Relaxed crystal structures

Pb6Se5 (C2/m), relaxed in r2SCAN+rVV10:
{"group": "C2/m", "cell": {"a": 7.348, "b": 12.75, "c": 7.431, "beta": 109.3}, "sites": [["Pb", "4i", 0.2624, 0, 0.7514], ["Pb", "8j", 0.2341, 0.3424, 0.736], ["Se", "2a", 0, 0, 0], ["Se", "4g", 0, 0.3239, 0], ["Se", "4h", 0, 0.1653, 0.5]]}

NaPb4Se5 (Immm), relaxed in r2SCAN+rVV10:
{"group": "Immm", "cell": {"a": 4.27, "b": 5.997, "c": 21.615}, "sites": [["Na", "2a", 0, 0, 0], ["Pb", "4i", 0, 0, 0.1958], ["Pb", "4i", 0, 0, 0.4034], ["Se", "2d", 0.5, 0, 0.5], ["Se", "4j", 0.5, 0, 0.1005], ["Se", "4j", 0.5, 0, 0.3019]]}

KPb4Se5 (C2/m), relaxed in r2SCAN+rVV10:
{"group": "C2/m", "cell": {"a": 14.438, "b": 4.319, "c": 10.744, "beta": 119.9}, "sites": [["K", "2a", 0, 0, 0], ["Pb", "4i", 0.2039, 0, 0.8029], ["Pb", "4i", 0.4008, 0, 0.6013], ["Se", "2c", 0, 0, 0.5], ["Se", "4i", 0.2018, 0, 0.3146], ["Se", "4i", 0.3909, 0, 0.1093]]}

TlPb2Se3 (Immm), relaxed in r2SCAN+rVV10:
{"group": "Immm", "cell": {"a": 4.31, "b": 6.038, "c": 13.07}, "sites": [["Tl", "2a", 0, 0, 0], ["Pb", "4i", 0, 0, 0.3311], ["Se", "2d", 0.5, 0, 0.5], ["Se", "4j", 0.5, 0, 0.1688]]}

NaPb2Se3 (Immm), relaxed in r2SCAN+rVV10:
{"group": "Immm", "cell": {"a": 4.225, "b": 5.901, "c": 12.863}, "sites": [["Na", "2a", 0, 0, 0], ["Pb", "4i", 0, 0, 0.3345], ["Se", "2d", 0.5, 0, 0.5], ["Se", "4j", 0.5, 0, 0.1688]]}

TlPb3Se4 (Cmmm), relaxed in r2SCAN+rVV10:
{"group": "Cmmm", "cell": {"a": 8.637, "b": 12.256, "c": 4.303}, "sites": [["Tl", "2a", 0, 0, 0], ["Pb", "2b", 0.5, 0, 0], ["Pb", "4f", 0.25, 0.25, 0.5], ["Se", "4h", 0.2539, 0, 0.5], ["Se", "4i", 0, 0.2525, 0]]}

TlPb4Se5 (I4/mmm), relaxed in r2SCAN+rVV10:
{"group": "I4/mmm", "cell": {"a": 4.31, "c": 30.751}, "sites": [["Tl", "2a", 0, 0, 0], ["Pb", "4e", 0, 0, 0.1996], ["Pb", "4e", 0, 0, 0.3998], ["Se", "2b", 0, 0, 0.5], ["Se", "4e", 0, 0, 0.1011], ["Se", "4e", 0, 0, 0.3004]]}
